Relaxed structures from a DFT study of the Al vacancy on Al/Mo-terminated A15 Mo3Al(100)

They can include metastable forms and reference structures, such as a clean host or a free molecule. Learned potentials proposed many of the starting structures, and made any amorphous part.

A slab (Al15Mo48), relaxed in r2SCAN with the first 20 atoms held:
63
Lattice="9.8923 0 0 0 9.8923 0 0 0 24" pbc="T T F"
Mo 0 2.473 6.5
Mo 4.946 2.473 6.5
Mo 0 7.419 6.5
Mo 4.946 7.419 6.5
Mo 1.236 0 7.736
Mo 3.71 0 7.736
Mo 6.183 0 7.736
Mo 8.656 0 7.736
Al 2.473 2.473 7.736
Al 7.419 2.473 7.736
Mo 1.236 4.946 7.736
Mo 3.71 4.946 7.736
Mo 6.183 4.946 7.736
Mo 8.656 4.946 7.736
Al 2.473 7.419 7.736
Al 7.419 7.419 7.736
Mo 0 2.473 8.973
Mo 4.946 2.473 8.973
Mo 0 7.419 8.973
Mo 4.946 7.419 8.973
Al 0 0 10.236
Al 4.946 0 10.188
Mo 2.47 1.23 10.173
Mo 7.422 1.23 10.173
Mo 2.473 3.714 10.171
Mo 7.419 3.714 10.172
Al 0 4.946 10.18
Al 4.946 4.946 10.179
Mo 2.472 6.178 10.172
Mo 7.42 6.178 10.171
Mo 2.47 8.663 10.173
Mo 7.422 8.663 10.173
Mo 0 2.488 11.483
Mo 4.946 2.475 11.48
Mo 0 7.404 11.484
Mo 4.946 7.419 11.479
Al 2.481 2.475 12.605
Al 7.411 2.475 12.606
Mo 3.719 4.946 12.642
Mo 6.173 4.947 12.642
Al 2.481 7.417 12.605
Al 7.411 7.417 12.605
Mo 1.211 0 12.747
Mo 3.723 0 12.656
Mo 6.169 0 12.656
Mo 8.681 -0.001 12.746
Mo 1.224 4.946 12.654
Mo 8.668 4.946 12.654
Mo 0 2.411 13.938
Mo 0 7.472 13.94
Mo 4.946 2.445 14.004
Mo 4.946 7.461 14.006
Mo 2.529 1.261 14.937
Mo 7.364 1.261 14.938
Mo 2.474 3.725 14.942
Mo 7.418 3.725 14.943
Mo 2.469 6.165 14.942
Mo 7.424 6.165 14.942
Mo 2.541 8.631 14.937
Mo 7.35 8.631 14.936
Al 4.946 0.01 15.23
Al 0 4.941 15.194
Al 4.946 4.951 15.175

A slab (Al15Mo48), relaxed in r2SCAN with the first 20 atoms held:
63
Lattice="9.8923 0 0 0 9.8923 0 0 0 24" pbc="T T F"
Mo 0 2.473 6.5
Mo 4.946 2.473 6.5
Mo 0 7.419 6.5
Mo 4.946 7.419 6.5
Mo 1.236 0 7.736
Mo 3.71 0 7.736
Mo 6.183 0 7.736
Mo 8.656 0 7.736
Al 2.473 2.473 7.736
Al 7.419 2.473 7.736
Mo 1.236 4.946 7.736
Mo 3.71 4.946 7.736
Mo 6.183 4.946 7.736
Mo 8.656 4.946 7.736
Al 2.473 7.419 7.736
Al 7.419 7.419 7.736
Mo 0 2.473 8.973
Mo 4.946 2.473 8.973
Mo 0 7.419 8.973
Mo 4.946 7.419 8.973
Al -0.001 0.002 10.157
Al 4.944 0.002 10.175
Mo 2.477 1.24 10.178
Mo 7.417 1.232 10.168
Mo 2.475 3.705 10.205
Mo 7.415 3.712 10.172
Al 0 4.946 10.181
Al 4.947 4.945 10.185
Mo 2.479 6.178 10.168
Mo 7.415 6.181 10.172
Mo 2.476 8.657 10.184
Mo 7.415 8.66 10.167
Mo 0.024 2.468 11.489
Mo 4.938 2.473 11.495
Mo 0.003 7.423 11.485
Mo 4.933 7.421 11.498
Al 7.428 2.461 12.6
Mo 8.664 4.939 12.642
Al 2.463 7.369 12.625
Al 7.413 7.408 12.608
Mo 1.239 9.872 12.619
Mo 3.725 9.858 12.637
Mo 6.177 9.877 12.633
Mo 8.649 9.877 12.628
Al 2.492 2.414 12.71
Mo 1.227 4.925 12.652
Mo 3.72 4.931 12.657
Mo 6.172 4.942 12.658
Mo 5.02 2.526 13.99
Mo 9.876 2.46 13.976
Mo 4.942 7.394 14.034
Mo 9.873 7.468 14.013
Mo 2.37 8.859 14.79
Mo 7.436 1.175 14.936
Mo 7.423 3.702 14.944
Mo 2.469 3.858 14.898
Mo 7.408 6.146 14.942
Mo 7.402 8.643 14.95
Mo 2.467 6.168 15
Mo 0.069 0.017 15.128
Al 4.954 0.008 15.133
Al 4.963 4.95 15.247
Al 9.868 4.961 15.206

A slab (Al15Mo48), relaxed in r2SCAN with the first 20 atoms held:
63
Lattice="9.8923 0 0 0 9.8923 0 0 0 24" pbc="T T F"
Mo 0 2.473 6.5
Mo 4.946 2.473 6.5
Mo 0 7.419 6.5
Mo 4.946 7.419 6.5
Mo 1.236 0 7.736
Mo 3.71 0 7.736
Mo 6.183 0 7.736
Mo 8.656 0 7.736
Al 2.473 2.473 7.736
Al 7.419 2.473 7.736
Mo 1.236 4.946 7.736
Mo 3.71 4.946 7.736
Mo 6.183 4.946 7.736
Mo 8.656 4.946 7.736
Al 2.473 7.419 7.736
Al 7.419 7.419 7.736
Mo 0 2.473 8.973
Mo 4.946 2.473 8.973
Mo 0 7.419 8.973
Mo 4.946 7.419 8.973
Al 4.944 0.002 10.187
Al 9.891 0 10.17
Mo 2.473 1.243 10.208
Mo 7.415 1.231 10.169
Mo 2.476 3.702 10.185
Mo 7.415 3.712 10.164
Al 0.006 4.941 10.174
Al 4.941 4.943 10.176
Mo 2.478 6.179 10.177
Mo 7.417 6.18 10.166
Mo 2.479 8.664 10.159
Mo 7.416 8.66 10.17
Mo 0.015 2.468 11.49
Mo 4.923 2.475 11.501
Mo 0.008 7.417 11.486
Mo 4.948 7.417 11.487
Mo 1.233 0.009 12.638
Al 7.417 2.486 12.595
Mo 1.231 4.997 12.642
Mo 6.183 4.957 12.622
Mo 8.66 4.955 12.618
Al 7.423 7.42 12.61
Al 2.483 7.465 12.592
Mo 8.648 9.888 12.64
Mo 3.713 0.015 12.665
Mo 6.158 0.009 12.659
Al 2.463 2.542 12.729
Mo 3.732 4.99 12.654
Mo 4.994 2.437 13.981
Mo 9.827 2.368 13.97
Mo 4.967 7.424 14.017
Mo 0.008 7.481 14.006
Mo 2.487 6.051 14.782
Mo 2.38 1.047 14.919
Mo 7.366 1.254 14.947
Mo 7.439 3.745 14.935
Mo 7.449 6.199 14.946
Mo 7.428 8.713 14.945
Mo 2.48 8.589 14.99
Al 9.881 4.929 15.102
Al 5.008 4.952 15.129
Mo 9.862 9.884 15.24
Al 4.933 9.875 15.255
